Relaxed structures: CdGaSbSe

In CdGaSbSe, a fraction x of the Se atoms was replaced by S. Every composition used one cell of 12 atoms with 3 of these sites, and the atoms and the lattice relaxed.

CdGaSbSe (started in R3m), relaxed in HISS:
{"group": "Cm", "cell": {"a": 7.458, "b": 4.306, "c": 7.501, "beta": 109.37}, "sites": [["Cd", "2a", 0.0003, 0, 0.0008], ["Ga", "2a", 0.4957, 0, 0.4872], ["Sb", "2a", 0.3691, 0.5, 0.6073], ["Se", "2a", 0.3802, 0, 0.1406]]}

Cd3Ga3Sb3Se2S (Cm), relaxed in PBEsol (doubtful: it relaxed to a cell whose proportions differ from the given one's by over 8%):
{"group": "Cm", "cell": {"a": 7.413, "b": 12.84, "c": 7.414, "beta": 109.45}, "sites": [["Cd", "2a", 0.3445, 0, 0.0054], ["Cd", "4b", 0.3304, 0.3395, 0.0047], ["Ga", "2a", 0.3257, 0.5, 0.477], ["Ga", "4b", 0.3291, 0.1668, 0.4876], ["S", "2a", 0.2133, 0.5, 0.1413], ["Sb", "2a", 0.2019, 0, 0.6089], ["Sb", "4b", 0.2034, 0.3346, 0.6088], ["Se", "4b", 0.2124, 0.1674, 0.1364]]}

Cd3Ga3Sb3Se2S (Cm), relaxed in r2SCAN:
{"group": "Cm", "cell": {"a": 7.455, "b": 12.913, "c": 7.469, "beta": 109.41}, "sites": [["Cd", "2a", 0.3227, 0, 0.9956], ["Cd", "4b", 0.3366, 0.3393, 0.9963], ["Ga", "2a", 0.3409, 0.5, 0.5227], ["Ga", "4b", 0.3376, 0.1668, 0.5125], ["S", "2a", 0.4525, 0.5, 0.8563], ["Sb", "2a", 0.465, 0, 0.3923], ["Sb", "4b", 0.4637, 0.3346, 0.3924], ["Se", "4b", 0.4536, 0.1674, 0.8615]]}

Cd3Ga3Sb3Se2S (Cm), relaxed in HISS:
{"group": "Cm", "cell": {"a": 7.419, "b": 12.85, "c": 7.432, "beta": 109.44}, "sites": [["Cd", "2a", 0.3227, 0, 0.9953], ["Cd", "4b", 0.3364, 0.3392, 0.9959], ["Ga", "2a", 0.341, 0.5, 0.5229], ["Ga", "4b", 0.3376, 0.1668, 0.5124], ["S", "2a", 0.4525, 0.5, 0.8563], ["Sb", "2a", 0.4652, 0, 0.3929], ["Sb", "4b", 0.4639, 0.3346, 0.3929], ["Se", "4b", 0.4535, 0.1673, 0.8613]]}
